Relaxed structures from a DFT study of one Co atom on free-standing monolayer 1H-WS2 with one W vacancy

They can include metastable forms and reference structures, such as a clean host or a free molecule. Learned potentials proposed many of the starting structures, and made any amorphous part.

A slab (CoS54W26, net moment 1 μB), relaxed in r2SCAN+rVV10:
81
Lattice="14.2655 8.2362 0 -14.2655 8.2362 0 0 0 17" pbc="T T F"
S 4.74 4.545 6.937
S -4.753 4.558 6.937
S -1.592 4.567 6.936
S 1.574 4.567 6.937
S -9.477 7.284 6.935
S -6.331 7.3 6.936
S -3.169 7.31 6.935
S -0.005 7.311 6.936
S 3.162 7.3 6.938
S 6.33 7.291 6.935
S 9.495 7.297 6.936
S -7.938 10.045 6.936
S 4.759 10.035 6.936
S 7.922 10.04 6.937
S -4.762 10.05 6.937
S -1.586 10.06 6.935
S 1.578 10.053 6.935
S 11.085 10.05 6.935
S -6.355 12.787 6.936
S -3.188 12.792 6.936
S 0 12.828 6.949
S 3.2 12.767 6.934
S 6.355 12.781 6.933
S 1.653 15.495 6.932
S -0.014 1.799 6.968
S -11.129 10.024 6.951
S -1.584 15.552 6.967
W -1.612 2.737 8.502
W 1.538 2.742 8.501
W -6.335 5.468 8.501
W -3.172 5.482 8.501
W -0.007 5.482 8.501
W 3.163 5.469 8.501
W 6.326 5.463 8.501
W -11.07 8.169 8.499
W -7.913 8.216 8.501
W -4.753 8.22 8.5
W -1.587 8.229 8.5
W 1.579 8.223 8.5
W 4.751 8.208 8.5
W 7.912 8.208 8.501
W 11.07 8.23 8.502
W 3.175 10.947 8.5
W -9.529 10.952 8.501
W -6.352 10.96 8.5
W -3.175 10.965 8.5
W -0.003 10.979 8.499
W 6.343 10.954 8.5
W 9.505 10.962 8.501
W -4.77 13.703 8.5
W -1.624 13.735 8.5
W 1.637 13.704 8.499
W 4.779 13.691 8.5
Co 0.091 16.398 8.497
S -0.014 1.8 10.036
S 0.001 12.828 10.049
S -1.586 15.55 10.035
S 4.74 4.545 10.065
S -4.753 4.559 10.065
S -1.592 4.568 10.067
S 1.574 4.567 10.065
S -9.478 7.284 10.065
S -6.331 7.3 10.065
S -3.169 7.311 10.066
S -0.005 7.312 10.065
S 3.162 7.301 10.064
S 6.33 7.291 10.066
S 9.494 7.297 10.066
S -11.129 10.023 10.05
S -7.937 10.045 10.065
S 4.758 10.036 10.065
S 7.921 10.04 10.065
S -4.761 10.05 10.063
S -1.585 10.061 10.064
S 1.578 10.054 10.064
S 11.084 10.05 10.068
S -6.354 12.787 10.065
S -3.187 12.792 10.064
S 3.199 12.768 10.064
S 6.355 12.781 10.068
S 1.65 15.497 10.063

A slab (CoS54W26, net moment 3 μB), relaxed in r2SCAN+rVV10:
81
Lattice="14.2655 8.2362 0 -14.2655 8.2362 0 0 0 17" pbc="T T F"
S -0.024 2.068 6.753
S -1.62 4.665 6.924
S 1.597 4.656 6.931
S -4.772 4.586 6.982
S 4.755 4.565 6.986
S -9.519 7.287 7.034
S -6.35 7.324 7.007
S 3.175 7.339 6.998
S 6.347 7.311 7.007
S 9.526 7.302 7.018
S -3.184 7.355 6.993
S -0.005 7.369 6.982
S -11.124 10.007 6.97
S 11.067 10.044 6.952
S -7.936 10.055 7.001
S -4.758 10.081 7.016
S -1.584 10.091 7.027
S 1.582 10.08 7.029
S 4.756 10.059 7.018
S 7.914 10.051 7.001
S -6.332 12.809 7.017
S -3.146 12.833 7.043
S 3.172 12.794 7.049
S 6.334 12.801 7.017
S 0.007 12.826 7.084
S 12.821 7.411 7.201
S 1.523 15.545 7.175
W -1.602 2.792 8.416
W 1.52 2.776 8.407
W -4.754 2.748 8.54
W 4.723 2.729 8.542
W -3.183 5.513 8.538
W -0.01 5.517 8.506
W 3.169 5.494 8.541
W -6.341 5.488 8.566
W 6.332 5.479 8.566
W -11.098 8.183 8.604
W -7.932 8.233 8.576
W -4.763 8.244 8.57
W -1.593 8.245 8.567
W 1.583 8.237 8.569
W 4.761 8.225 8.572
W 7.932 8.225 8.574
W 11.076 8.252 8.585
W -6.356 10.977 8.574
W -3.175 10.986 8.594
W 0.001 10.973 8.613
W 3.18 10.957 8.6
W 6.346 10.969 8.578
W -4.75 13.722 8.594
W -1.594 13.724 8.648
W 4.766 13.7 8.603
W 1.63 13.681 8.663
Co 0.108 16.034 8.826
S -0.025 1.669 9.833
S 3.075 1.838 10.066
S -3.131 1.867 10.076
S 1.552 4.546 10.051
S -4.745 4.574 10.112
S -1.578 4.561 10.056
S 4.73 4.555 10.112
S 7.908 4.568 10.139
S -6.341 7.319 10.133
S -3.176 7.318 10.125
S -0.007 7.305 10.115
S 3.166 7.301 10.126
S 6.342 7.304 10.134
S 4.775 10.038 10.149
S -7.963 10.069 10.127
S -4.774 10.064 10.143
S 7.946 10.062 10.127
S 6.367 12.794 10.148
S -9.489 7.308 10.157
S 9.51 7.322 10.155
S 1.59 10.038 10.16
S -1.598 10.05 10.155
S -3.192 12.797 10.18
S -0.003 12.776 10.203
S 3.222 12.753 10.195
S -1.573 15.549 10.188
S 1.664 15.47 10.247

A slab (CoS54W26, net moment 1 μB), relaxed in r2SCAN+rVV10:
81
Lattice="14.2655 8.2362 0 -14.2655 8.2362 0 0 0 17" pbc="T T F"
S 3.179 1.835 6.934
S -7.914 4.573 6.935
S -4.743 4.567 6.934
S -1.577 4.588 6.934
S 1.589 4.589 6.933
S 4.751 4.579 6.935
S 7.908 4.566 6.933
S -9.496 7.319 6.936
S -6.333 7.314 6.935
S -3.164 7.323 6.936
S 0.002 7.334 6.934
S 3.166 7.332 6.932
S 6.329 7.321 6.934
S 9.476 7.305 6.934
S 11.127 10.045 6.949
S -7.924 10.061 6.937
S -4.761 10.057 6.937
S -1.581 10.076 6.936
S 1.583 10.083 6.935
S 4.758 10.072 6.936
S 7.935 10.067 6.934
S -3.202 12.789 6.936
S 3.185 12.814 6.936
S -1.652 15.517 6.936
S 0.011 1.819 6.967
S -12.68 7.333 6.966
S -0.003 12.85 6.952
W -4.739 2.737 8.498
W 4.758 2.748 8.5
W -1.541 2.763 8.499
W 1.609 2.759 8.5
W -9.497 5.488 8.501
W -6.328 5.484 8.5
W -3.165 5.491 8.499
W 0.004 5.504 8.498
W 3.169 5.504 8.498
W 6.332 5.49 8.499
W 9.484 5.476 8.501
W -7.915 8.23 8.501
W -4.753 8.23 8.5
W -1.581 8.245 8.499
W 4.75 8.242 8.498
W 7.91 8.237 8.498
W 11.067 8.191 8.5
Co 14.176 8.183 8.502
W -11.072 8.251 8.501
W 1.585 8.25 8.498
W -6.345 10.976 8.501
W -3.178 10.969 8.502
W 0.001 11.001 8.501
W 3.172 10.986 8.499
W 6.35 10.981 8.498
W -1.64 13.726 8.501
W 1.623 13.757 8.501
S 0.011 1.823 10.035
S -12.682 7.335 10.035
S 11.126 10.046 10.049
S 3.178 1.836 10.067
S -7.913 4.572 10.064
S -4.742 4.566 10.063
S -1.577 4.588 10.062
S 1.589 4.59 10.064
S 4.75 4.581 10.063
S 7.907 4.567 10.068
S -9.497 7.318 10.066
S -6.332 7.312 10.066
S -3.164 7.322 10.062
S 0.003 7.333 10.062
S 3.166 7.332 10.063
S 6.329 7.322 10.063
S 9.474 7.306 10.064
S 12.611 7.283 10.065
S -7.925 10.061 10.065
S -4.761 10.057 10.066
S -1.58 10.075 10.065
S 1.583 10.081 10.064
S 4.759 10.071 10.061
S 7.935 10.067 10.062
S -3.202 12.79 10.066
S -0.003 12.85 10.051
S 3.186 12.812 10.065
